Relaxed structures from a DFT study of Mn at the Σ5 (001) twist grain boundary in fcc Cu

They can include metastable forms and reference structures, such as a clean host or a free molecule. Learned potentials proposed many of the starting structures, and made any amorphous part.

A periodic cell (Cu149Mn, net moment 4.3 μB), relaxed in r2SCAN with the first 20 atoms held:
150
Lattice="5.6536 5.6536 0 -5.6536 5.6536 0 -2.8221 -0.5261 27.4167" pbc="T T T"
Cu 0.778 2.521 0.184
Cu -0.217 4.824 0.183
Cu -3.695 6.005 0.18
Cu 1.959 6.004 0.18
Cu -1.391 6.999 0.187
Cu 4.263 6.999 0.187
Cu 0.778 8.175 0.184
Cu -0.217 10.479 0.183
Cu -1.39 2.632 25.441
Cu -3.695 3.625 25.447
Cu -5.87 4.803 25.442
Cu -0.216 4.804 25.442
Cu -4.876 7.107 25.445
Cu 0.778 7.106 25.445
Cu -1.39 8.286 25.441
Cu -3.695 9.279 25.447
Cu -2.543 0.307 25.665
Cu -2.543 5.96 25.665
Cu -5.37 3.142 27.379
Cu 0.284 3.142 27.379
Cu -0.878 3.12 1.919
Cu -4.219 4.231 1.917
Cu 1.434 4.231 1.917
Cu -1.993 5.347 1.918
Cu 3.661 5.347 1.918
Cu -3.104 7.657 1.919
Cu 2.549 7.657 1.919
Cu -0.878 8.773 1.919
Cu 0.28 0.848 1.981
Cu 0.28 6.502 1.981
Cu -1.428 1.416 3.72
Cu 0.841 2.556 3.72
Cu -2.551 3.678 3.73
Cu 3.102 3.678 3.729
Cu -0.291 4.8 3.719
Cu -3.674 5.938 3.72
Cu 1.98 5.938 3.72
Cu -1.428 7.07 3.72
Cu 0.841 8.209 3.72
Cu -0.291 10.454 3.719
Cu 0.271 0.852 5.501
Cu -0.858 3.114 5.512
Cu -4.251 4.248 5.511
Cu 1.402 4.248 5.511
Cu -1.987 5.374 5.512
Cu 3.667 5.375 5.512
Cu 0.271 6.506 5.5
Cu -3.121 7.638 5.509
Cu 2.532 7.638 5.51
Cu -0.858 8.768 5.511
Cu -1.427 1.418 7.295
Cu 0.834 2.552 7.293
Cu -2.556 3.682 7.297
Cu -0.295 4.814 7.305
Cu -3.69 5.945 7.293
Cu 1.963 5.945 7.293
Cu -1.426 7.072 7.293
Cu 0.833 8.206 7.293
Cu -2.557 9.336 7.296
Cu -0.295 10.468 7.305
Cu -0.865 3.111 9.086
Cu 1.403 4.249 9.085
Cu -4.249 4.25 9.085
Cu -2.003 5.382 9.086
Cu 3.649 5.381 9.086
Cu -5.387 6.52 9.086
Cu 0.267 6.52 9.085
Cu -3.126 7.641 9.075
Cu 2.526 7.641 9.075
Cu -0.866 8.764 9.085
Cu -5.956 4.817 10.822
Cu -0.301 4.821 10.825
Cu -1.461 1.434 10.884
Cu 0.854 2.545 10.887
Cu -2.575 3.662 10.885
Cu -3.686 5.972 10.889
Cu 1.965 5.972 10.888
Cu -1.456 7.089 10.887
Cu 0.852 8.203 10.887
Cu -2.575 9.315 10.886
Cu -0.802 3.148 12.615
Cu -4.284 4.324 12.626
Cu 1.367 4.32 12.621
Cu -1.979 5.314 12.621
Cu 3.669 5.312 12.621
Cu -5.472 6.494 12.619
Cu 0.191 6.505 12.631
Cu -0.806 8.804 12.622
Cu -3.131 1.991 12.836
Cu -3.12 7.636 12.842
Cu -0.282 4.835 14.547
Cu -5.948 4.805 14.565
Cu -1.449 2.474 14.762
Cu -3.61 3.676 14.782
Cu 2.099 3.664 14.754
Cu -2.593 5.963 14.791
Cu 3.056 5.967 14.788
Cu -4.761 7.11 14.765
Cu 0.896 7.144 14.788
Cu -1.403 8.115 14.785
Cu -0.847 0.817 16.526
Mn 0.287 3.153 16.511
Cu -1.981 4.279 16.537
Cu -4.274 5.379 16.53
Cu 1.433 5.4 16.536
Cu -0.806 6.472 16.533
Cu 0.284 8.795 16.529
Cu -1.951 9.893 16.532
Cu -3.089 2.011 16.593
Cu -3.074 7.623 16.589
Cu -2.531 0.291 18.341
Cu -3.678 3.701 18.342
Cu -5.934 4.812 18.347
Cu -2.536 5.942 18.343
Cu -4.803 7.065 18.349
Cu 0.857 7.087 18.34
Cu -1.388 8.204 18.339
Cu -1.413 2.559 18.356
Cu 2.007 3.696 18.354
Cu -0.274 4.836 18.365
Cu -0.844 0.862 20.131
Cu -3.111 1.994 20.129
Cu -5.363 3.125 20.142
Cu 0.292 3.124 20.132
Cu -1.974 4.257 20.133
Cu -4.235 5.38 20.136
Cu 1.425 5.389 20.131
Cu -0.842 6.525 20.138
Cu -3.101 7.644 20.122
Cu -1.962 9.907 20.137
Cu -2.54 0.3 21.907
Cu -1.416 2.56 21.914
Cu -3.661 3.689 21.92
Cu -5.929 4.831 21.922
Cu -0.276 4.829 21.914
Cu -2.541 5.954 21.908
Cu -4.8 7.078 21.914
Cu 0.852 7.076 21.92
Cu -1.418 8.215 21.921
Cu -3.662 9.344 21.913
Cu 0.287 3.128 23.65
Cu -3.097 1.971 23.715
Cu -5.367 3.127 23.651
Cu -1.986 4.282 23.711
Cu -4.211 5.399 23.716
Cu 1.441 5.397 23.713
Cu -6.523 6.512 23.711
Cu -0.872 6.509 23.713
Cu -3.099 7.626 23.713
Cu -1.987 9.938 23.714

A periodic cell (Cu149Mn, net moment 4.2 μB), relaxed in r2SCAN with the first 20 atoms held:
150
Lattice="5.6536 5.6536 0 -5.6536 5.6536 0 -2.8221 -0.5261 27.4167" pbc="T T T"
Cu 0.778 2.521 0.184
Cu -0.217 4.824 0.183
Cu -3.695 6.005 0.18
Cu 1.959 6.004 0.18
Cu -1.391 6.999 0.187
Cu 4.263 6.999 0.187
Cu 0.778 8.175 0.184
Cu -0.217 10.479 0.183
Cu -1.39 2.632 25.441
Cu -3.695 3.625 25.447
Cu -5.87 4.803 25.442
Cu -0.216 4.804 25.442
Cu -4.876 7.107 25.445
Cu 0.778 7.106 25.445
Cu -1.39 8.286 25.441
Cu -3.695 9.279 25.447
Cu -2.543 0.307 25.665
Cu -2.543 5.96 25.665
Cu -5.37 3.142 27.379
Cu 0.284 3.142 27.379
Cu -0.875 3.119 1.92
Cu -4.216 4.23 1.917
Cu 1.437 4.23 1.918
Cu -1.99 5.346 1.918
Cu 3.663 5.346 1.917
Cu -3.102 7.656 1.918
Cu 2.552 7.656 1.918
Cu -0.875 8.772 1.919
Cu 0.283 0.847 1.981
Cu 0.283 6.5 1.981
Cu -1.423 1.414 3.719
Cu 0.846 2.553 3.721
Cu -2.545 3.675 3.73
Cu 3.107 3.674 3.728
Cu -0.285 4.798 3.72
Cu -3.668 5.936 3.719
Cu 1.984 5.935 3.721
Cu -1.422 7.066 3.721
Cu 0.847 8.205 3.718
Cu -0.285 10.451 3.718
Cu 0.277 0.848 5.497
Cu -0.848 3.11 5.514
Cu -4.244 4.245 5.508
Cu 1.41 4.245 5.514
Cu -1.979 5.368 5.514
Cu 3.675 5.368 5.508
Cu 0.277 6.501 5.503
Cu -3.114 7.633 5.509
Cu 2.54 7.633 5.509
Cu -0.848 8.763 5.507
Cu -1.414 1.405 7.288
Cu 0.848 2.543 7.294
Cu -2.549 3.672 7.295
Cu -0.285 4.809 7.314
Cu -3.687 5.938 7.288
Cu 1.976 5.944 7.294
Cu -1.421 7.068 7.293
Cu 0.842 8.206 7.289
Cu -2.539 9.331 7.291
Cu -0.285 10.461 7.306
Cu -0.852 3.085 9.077
Cu -4.243 4.229 9.091
Cu 1.434 4.242 9.076
Cu -2.009 5.374 9.076
Cu 3.669 5.388 9.091
Cu -5.361 6.506 9.092
Cu 0.278 6.53 9.078
Cu -3.113 7.634 9.082
Cu 2.54 7.634 9.082
Cu -0.865 8.762 9.091
Cu -5.942 4.809 10.831
Cu -1.404 1.44 10.903
Cu 0.907 2.516 10.913
Cu -2.58 3.618 10.912
Mn -0.289 4.809 10.866
Cu -3.657 5.925 10.903
Cu 2.006 6 10.914
Cu -1.481 7.102 10.916
Cu 0.83 8.177 10.902
Cu -2.571 9.346 10.901
Cu -4.295 4.265 12.638
Cu 3.716 5.351 12.643
Cu -5.398 6.458 12.642
Cu -0.829 8.815 12.641
Cu -0.743 3.091 12.688
Cu 1.43 4.35 12.686
Cu -2.008 5.265 12.692
Cu 0.172 6.527 12.69
Cu -3.113 1.986 12.882
Cu -3.113 7.64 12.883
Cu -5.939 4.822 14.588
Cu -0.285 4.821 14.595
Cu -1.458 2.497 14.838
Cu -3.608 3.692 14.811
Cu 2.045 3.655 14.836
Cu -2.611 5.998 14.836
Cu 3.042 5.961 14.813
Cu -4.804 7.154 14.809
Cu 0.886 7.155 14.834
Cu -1.422 8.151 14.815
Cu -4.271 5.385 16.55
Cu -0.843 0.84 16.551
Cu -3.112 1.999 16.618
Cu 0.266 3.15 16.553
Cu -1.959 4.275 16.555
Cu 1.39 5.376 16.552
Cu -0.833 6.5 16.554
Cu -3.112 7.652 16.619
Cu 0.275 8.812 16.551
Cu -1.952 9.92 16.553
Cu -1.407 2.565 18.349
Cu -3.678 3.703 18.349
Cu 1.976 3.7 18.35
Cu -2.545 5.95 18.348
Cu 3.109 5.947 18.347
Cu -4.817 7.086 18.349
Cu 0.839 7.087 18.349
Cu -1.405 8.219 18.349
Cu -5.936 4.825 18.359
Cu -0.283 4.825 18.358
Cu -0.851 0.869 20.134
Cu -3.112 1.999 20.124
Cu -5.37 3.13 20.143
Cu 0.283 3.129 20.143
Cu -1.978 4.259 20.132
Cu -4.241 5.391 20.134
Cu 1.413 5.391 20.132
Cu -0.85 6.523 20.133
Cu -3.112 7.652 20.124
Cu -1.978 9.912 20.133
Cu -2.546 0.303 21.907
Cu -1.422 2.563 21.918
Cu -3.666 3.694 21.917
Cu -5.937 4.833 21.919
Cu -0.283 4.833 21.918
Cu -2.546 5.957 21.907
Cu -4.805 7.08 21.918
Cu 0.849 7.08 21.917
Cu -1.422 8.216 21.918
Cu -3.666 9.348 21.917
Cu -3.101 1.974 23.714
Cu -5.369 3.129 23.651
Cu 0.284 3.129 23.651
Cu -1.989 4.285 23.713
Cu -4.215 5.4 23.715
Cu 1.439 5.4 23.714
Cu -6.527 6.512 23.712
Cu -0.873 6.512 23.712
Cu -3.101 7.628 23.714
Cu -1.99 9.938 23.713

A slab (Cu149Mn, net moment 4.1 μB), relaxed in r2SCAN with the first 20 atoms held:
150
Lattice="5.6536 5.6536 0 -5.6536 5.6536 0 0 0 38.16" pbc="T T F"
Cu 0.785 1.468 17.111
Cu -1.386 2.646 17.111
Cu 1.963 3.638 17.111
Cu -0.207 4.817 17.111
Cu 0.785 7.121 17.111
Cu -1.386 8.3 17.111
Cu 1.963 9.292 17.111
Cu -0.207 10.47 17.111
Cu -2.538 5.969 17.332
Cu 3.116 5.969 17.332
Cu 0.289 3.142 19.046
Cu 0.289 8.796 19.046
Cu -3.035 4.294 19.266
Cu 2.619 4.294 19.266
Cu -0.863 5.473 19.266
Cu 4.791 5.473 19.266
Cu -4.213 6.466 19.266
Cu 1.441 6.465 19.266
Cu -2.042 7.644 19.266
Cu 3.612 7.644 19.266
Cu 0.855 1.446 6.489
Cu -1.407 2.577 6.489
Cu -3.669 3.708 6.489
Cu 1.985 3.708 6.489
Cu -0.277 4.839 6.488
Cu -2.538 5.969 6.489
Cu 3.116 5.969 6.489
Cu 0.855 7.1 6.489
Cu -1.407 8.23 6.489
Cu -0.277 10.492 6.489
Cu -0.842 0.881 8.22
Cu 0.289 3.142 8.219
Cu -1.972 4.273 8.22
Cu 3.681 4.273 8.22
Cu -4.234 5.403 8.22
Cu 1.419 5.403 8.22
Cu -0.842 6.535 8.22
Cu -3.104 7.666 8.22
Cu 2.55 7.666 8.22
Cu 0.289 8.796 8.219
Cu 0.853 1.447 10.013
Cu -1.407 2.578 10.013
Cu -3.669 3.707 10.013
Cu 1.984 3.707 10.013
Cu -0.276 4.838 10.013
Cu -2.538 5.969 10.011
Cu 3.116 5.969 10.011
Cu 0.853 7.101 10.013
Cu -1.407 8.231 10.013
Cu -0.276 10.491 10.013
Cu -0.842 0.882 11.797
Cu 0.289 3.142 11.807
Cu -1.971 4.273 11.797
Cu 3.682 4.273 11.797
Cu -4.234 5.402 11.797
Cu 1.42 5.402 11.797
Cu -0.842 6.536 11.797
Cu -3.105 7.665 11.797
Cu 2.549 7.665 11.797
Cu 0.289 8.796 11.807
Cu 0.854 1.438 13.583
Cu -1.415 2.577 13.583
Cu -3.661 3.708 13.582
Cu 1.993 3.708 13.583
Cu -0.277 4.846 13.583
Cu -2.538 5.969 13.573
Cu 3.116 5.969 13.573
Cu 0.855 7.092 13.583
Cu -1.415 8.23 13.582
Cu -0.277 10.5 13.582
Cu 0.289 3.142 15.318
Cu 0.289 8.796 15.317
Cu -0.867 0.871 15.381
Cu -1.982 4.298 15.381
Cu 3.671 4.298 15.381
Cu -4.209 5.413 15.381
Cu 1.445 5.413 15.381
Cu -0.867 6.525 15.381
Cu -3.094 7.64 15.381
Cu 2.56 7.64 15.381
Cu -0.267 1.471 20.999
Cu 1.96 2.586 21.001
Cu -1.383 3.698 21.001
Cu -4.809 4.814 21.001
Cu 0.844 4.813 21.001
Cu -0.267 7.125 20.999
Cu 1.96 8.24 21.002
Cu -1.382 9.352 21.001
Cu -2.538 5.969 21.064
Cu 3.116 5.969 21.064
Cu -1.972 2.02 22.804
Cu 0.288 3.142 22.812
Cu -3.104 4.265 22.805
Cu 2.55 4.265 22.802
Cu -0.834 5.403 22.804
Cu 4.821 5.404 22.802
Cu -4.242 6.534 22.803
Cu 1.41 6.536 22.802
Cu -1.971 7.672 22.802
Cu 0.29 8.796 22.814
Cu -0.278 1.446 24.594
Cu 1.987 2.575 24.59
Cu -1.408 3.71 24.597
Cu -4.797 4.837 24.598
Cu 0.855 4.836 24.591
Cu -2.539 5.968 24.587
Cu 3.114 5.969 24.58
Cu -0.278 7.1 24.593
Cu 1.986 8.23 24.597
Cu -1.406 9.365 24.591
Cu -1.971 2.009 26.381
Cu 0.296 3.143 26.377
Cu -3.102 4.274 26.392
Cu 2.552 4.274 26.381
Cu -0.84 5.407 26.381
Cu 4.804 5.404 26.375
Cu -4.236 6.536 26.381
Cu 1.421 6.527 26.375
Cu -1.974 7.671 26.375
Cu 0.286 8.793 26.383
Cu -0.276 1.446 28.176
Cu 1.978 2.582 28.179
Cu -1.389 3.706 28.168
Cu -4.817 4.841 28.168
Cu 0.86 4.846 28.178
Cu -2.535 5.987 28.169
Cu 3.123 5.964 28.18
Cu -0.276 7.099 28.176
Cu 1.983 8.213 28.168
Cu -1.413 9.354 28.179
Cu -1.95 1.989 29.991
Cu 0.278 3.164 29.984
Mn -3.103 4.273 30.007
Cu 2.55 4.273 29.979
Cu -0.819 5.427 29.992
Cu 4.824 5.382 29.985
Cu 1.44 6.546 29.985
Cu -4.256 6.558 29.991
Cu -1.993 7.654 29.985
Cu 0.266 8.773 29.991
Cu -0.276 1.446 31.728
Cu 1.966 2.594 31.723
Cu 0.871 4.857 31.724
Cu 3.135 5.952 31.723
Cu -0.276 7.1 31.728
Cu -1.424 9.342 31.724
Cu -1.38 3.711 31.765
Cu -4.826 4.834 31.765
Cu -2.542 5.996 31.765
Cu 1.989 8.204 31.765

A slab (Cu149Mn, net moment 4.6 μB), relaxed in r2SCAN with the first 20 atoms held:
150
Lattice="5.6536 5.6536 0 -5.6536 5.6536 0 0 0 38.16" pbc="T T F"
Cu 0.785 1.468 17.111
Cu -1.386 2.646 17.111
Cu 1.963 3.638 17.111
Cu -0.207 4.817 17.111
Cu 0.785 7.121 17.111
Cu -1.386 8.3 17.111
Cu 1.963 9.292 17.111
Cu -0.207 10.47 17.111
Cu -2.538 5.969 17.332
Cu 3.116 5.969 17.332
Cu 0.289 3.142 19.046
Cu 0.289 8.796 19.046
Cu -3.035 4.294 19.266
Cu 2.619 4.294 19.266
Cu -0.863 5.473 19.266
Cu 4.791 5.473 19.266
Cu -4.213 6.466 19.266
Cu 1.441 6.465 19.266
Cu -2.042 7.644 19.266
Cu 3.612 7.644 19.266
Cu 0.855 1.446 6.489
Cu -1.407 2.576 6.489
Cu -3.668 3.708 6.489
Cu 1.985 3.708 6.489
Cu -0.277 4.838 6.489
Cu -2.538 5.969 6.489
Cu 3.116 5.969 6.489
Cu 0.855 7.099 6.489
Cu -1.407 8.23 6.489
Cu -0.277 10.492 6.489
Cu -0.842 0.881 8.22
Cu 0.289 3.142 8.22
Cu -1.972 4.272 8.22
Cu 3.681 4.272 8.22
Cu -4.234 5.403 8.22
Cu 1.419 5.403 8.22
Cu -0.841 6.535 8.22
Cu -3.104 7.666 8.22
Cu 2.55 7.665 8.22
Cu 0.289 8.796 8.22
Cu 0.853 1.447 10.014
Cu -1.407 2.578 10.014
Cu -3.669 3.707 10.014
Cu 1.984 3.707 10.014
Cu -0.276 4.838 10.014
Cu -2.538 5.969 10.012
Cu 3.116 5.969 10.012
Cu 0.853 7.1 10.014
Cu -1.407 8.231 10.014
Cu -0.276 10.491 10.014
Cu -0.842 0.882 11.797
Cu 0.289 3.142 11.807
Cu -1.971 4.273 11.797
Cu 3.683 4.273 11.797
Cu -4.234 5.402 11.797
Cu 1.42 5.402 11.797
Cu -0.842 6.536 11.797
Cu -3.105 7.665 11.797
Cu 2.549 7.665 11.797
Cu 0.289 8.796 11.807
Cu 0.854 1.438 13.583
Cu -1.415 2.576 13.583
Cu -3.661 3.708 13.583
Cu 1.993 3.708 13.583
Cu -0.277 4.846 13.583
Cu -2.538 5.969 13.573
Cu 3.116 5.969 13.573
Cu 0.854 7.092 13.583
Cu -1.415 8.23 13.583
Cu -0.277 10.5 13.583
Cu 0.289 3.142 15.318
Cu 0.289 8.796 15.318
Cu -0.867 0.871 15.381
Cu -1.982 4.298 15.381
Cu 3.671 4.298 15.381
Cu -4.209 5.413 15.381
Cu 1.445 5.413 15.381
Cu -0.867 6.525 15.381
Cu -3.094 7.64 15.381
Cu 2.56 7.64 15.381
Cu -0.267 1.471 21
Cu 1.96 2.586 21.001
Cu -1.383 3.698 21.001
Cu -4.809 4.814 21
Cu 0.844 4.814 21
Cu -0.267 7.125 21
Cu 1.96 8.24 21.001
Cu -1.382 9.351 21.001
Cu -2.538 5.969 21.064
Cu 3.116 5.969 21.064
Cu -1.972 2.019 22.803
Cu 0.289 3.143 22.813
Cu -3.104 4.265 22.802
Cu 2.55 4.265 22.802
Cu -0.834 5.404 22.803
Cu 4.82 5.402 22.803
Cu -4.242 6.535 22.802
Cu 1.411 6.535 22.803
Cu -1.971 7.673 22.803
Cu 0.289 8.795 22.813
Cu -0.278 1.446 24.592
Cu 1.984 2.576 24.593
Cu -1.407 3.709 24.594
Cu -4.797 4.839 24.594
Cu 0.856 4.837 24.595
Cu -2.539 5.969 24.584
Cu 3.116 5.969 24.583
Cu -0.278 7.1 24.596
Cu 1.986 8.229 24.595
Cu -1.407 9.364 24.595
Cu -1.971 2.01 26.381
Cu 0.288 3.139 26.383
Cu -3.102 4.274 26.383
Cu 2.552 4.274 26.383
Cu -0.843 5.402 26.378
Cu 4.812 5.408 26.381
Cu -4.236 6.535 26.381
Cu 1.424 6.533 26.378
Cu -1.976 7.665 26.378
Cu 0.29 8.798 26.38
Cu -0.276 1.446 28.188
Cu 1.981 2.576 28.175
Cu -1.406 3.704 28.175
Cu -4.8 4.842 28.175
Cu 0.85 4.838 28.167
Cu -2.539 5.974 28.168
Cu 3.12 5.97 28.176
Cu -0.276 7.099 28.159
Cu 1.987 8.226 28.167
Cu -1.402 9.363 28.167
Cu -3.103 4.273 29.947
Cu 2.55 4.273 29.947
Cu -1.968 2 29.988
Cu 0.278 3.139 29.988
Cu -0.854 5.417 29.96
Cu 4.824 5.407 29.988
Cu -4.237 6.547 29.988
Cu 1.407 6.522 29.96
Cu -1.959 7.678 29.96
Cu 0.302 8.783 29.96
Cu 2.047 2.637 31.701
Cu -1.467 3.769 31.701
Cu -4.739 4.777 31.702
Cu 0.807 4.814 31.712
Cu 3.054 5.909 31.701
Cu -2.562 6.017 31.712
Cu -0.276 7.1 31.707
Cu 2.009 8.183 31.712
Cu -1.359 9.385 31.712
Mn -0.275 1.446 31.948

A slab (Cu150Mn, net moment 4 μB), relaxed in r2SCAN with the first 20 atoms held:
151
Lattice="5.6536 5.6536 0 -5.6536 5.6536 0 0 0 38.16" pbc="T T F"
Cu 0.785 1.468 17.111
Cu -1.386 2.646 17.111
Cu 1.963 3.638 17.111
Cu -0.207 4.817 17.111
Cu 0.785 7.121 17.111
Cu -1.386 8.3 17.111
Cu 1.963 9.292 17.111
Cu -0.207 10.47 17.111
Cu -2.538 5.969 17.332
Cu 3.116 5.969 17.332
Cu 0.289 3.142 19.046
Cu 0.289 8.796 19.046
Cu -3.035 4.294 19.266
Cu 2.619 4.294 19.266
Cu -0.863 5.473 19.266
Cu 4.791 5.473 19.266
Cu -4.213 6.466 19.266
Cu 1.441 6.465 19.266
Cu -2.042 7.644 19.266
Cu 3.612 7.644 19.266
Cu 0.854 1.446 6.49
Cu -1.408 2.576 6.49
Cu -3.669 3.708 6.49
Cu 1.985 3.708 6.49
Cu -0.277 4.838 6.49
Cu -2.538 5.969 6.49
Cu 3.116 5.969 6.49
Cu 0.855 7.099 6.49
Cu -1.407 8.23 6.49
Cu -0.277 10.492 6.49
Cu -0.842 0.881 8.221
Cu 0.289 3.142 8.221
Cu -1.972 4.272 8.221
Cu 3.681 4.272 8.221
Cu -4.234 5.403 8.221
Cu 1.419 5.403 8.221
Cu -0.842 6.534 8.221
Cu -3.104 7.665 8.221
Cu 2.55 7.665 8.221
Cu 0.289 8.796 8.22
Cu 0.853 1.447 10.014
Cu -1.407 2.578 10.014
Cu -3.669 3.706 10.014
Cu 1.984 3.707 10.014
Cu -0.276 4.838 10.015
Cu -2.538 5.969 10.013
Cu 3.115 5.969 10.012
Cu 0.853 7.1 10.014
Cu -1.407 8.231 10.014
Cu -0.276 10.491 10.014
Cu -0.842 0.882 11.797
Cu 0.289 3.142 11.808
Cu -1.971 4.273 11.798
Cu 3.682 4.273 11.797
Cu -4.234 5.402 11.798
Cu 1.42 5.402 11.798
Cu -0.842 6.536 11.798
Cu -3.105 7.665 11.798
Cu 2.549 7.665 11.798
Cu 0.289 8.796 11.808
Cu 0.854 1.438 13.584
Cu -1.415 2.576 13.583
Cu -3.661 3.708 13.584
Cu 1.993 3.708 13.584
Cu -0.277 4.846 13.583
Cu -2.538 5.969 13.573
Cu 3.116 5.969 13.573
Cu 0.855 7.092 13.584
Cu -1.415 8.23 13.584
Cu -0.277 10.5 13.584
Cu 0.288 3.142 15.318
Cu 0.289 8.796 15.318
Cu -0.867 0.871 15.382
Cu -1.982 4.298 15.381
Cu 3.671 4.298 15.382
Cu -4.209 5.413 15.382
Cu 1.445 5.413 15.381
Cu -0.867 6.525 15.381
Cu -3.094 7.64 15.381
Cu 2.56 7.64 15.381
Cu -0.267 1.47 21
Cu 1.96 2.587 21.001
Cu -1.382 3.697 21.002
Cu -4.81 4.814 21.001
Cu 0.845 4.814 21.002
Cu -0.267 7.126 21
Cu 1.96 8.24 21
Cu -1.383 9.353 21.002
Cu -2.538 5.97 21.065
Cu 3.117 5.968 21.065
Cu -1.971 2.019 22.803
Cu 0.29 3.142 22.814
Cu -3.105 4.265 22.802
Cu 2.549 4.265 22.806
Cu -0.833 5.404 22.801
Cu 4.819 5.403 22.81
Cu -4.243 6.537 22.802
Cu 1.412 6.535 22.803
Cu -1.973 7.675 22.804
Cu 0.289 8.795 22.813
Cu -0.277 1.449 24.595
Cu 1.986 2.577 24.602
Cu -1.407 3.713 24.59
Cu -4.796 4.836 24.592
Cu 0.855 4.837 24.597
Cu -2.539 5.97 24.58
Cu 3.112 5.969 24.588
Cu -0.278 7.099 24.593
Cu 1.987 8.229 24.595
Cu -1.408 9.362 24.599
Cu -1.973 2.017 26.375
Cu 0.285 3.142 26.384
Cu -3.101 4.275 26.384
Cu 2.553 4.276 26.391
Cu -0.85 5.405 26.379
Cu 4.814 5.409 26.375
Cu -4.233 6.526 26.375
Cu 1.416 6.535 26.383
Cu -1.97 7.661 26.384
Cu 0.296 8.797 26.376
Cu -0.273 1.444 28.176
Cu 1.982 2.561 28.163
Cu -1.414 3.697 28.18
Cu -4.798 4.843 28.178
Cu 0.841 4.841 28.168
Cu -2.535 5.964 28.182
Cu 3.122 5.992 28.169
Cu -0.276 7.103 28.177
Cu 1.977 8.236 28.175
Cu -1.39 9.363 28.165
Cu -1.987 2.012 29.993
Cu 0.267 3.124 29.987
Cu -3.104 4.271 29.977
Mn 2.552 4.274 30.005
Cu -0.831 5.382 29.965
Cu 4.836 5.427 29.988
Cu -4.208 6.544 29.987
Cu 1.397 6.558 29.988
Cu -1.95 7.64 29.985
Cu 0.271 8.807 29.991
Cu -0.268 1.442 31.728
Cu -4.795 4.848 31.723
Cu -2.558 5.961 31.747
Cu 1.966 8.246 31.726
Cu 1.987 2.558 31.764
Cu -1.424 3.674 31.762
Cu 0.859 4.833 31.79
Cu 3.122 6 31.762
Cu -0.275 7.117 31.766
Cu -1.389 9.369 31.767
Cu -0.876 5.404 33.331
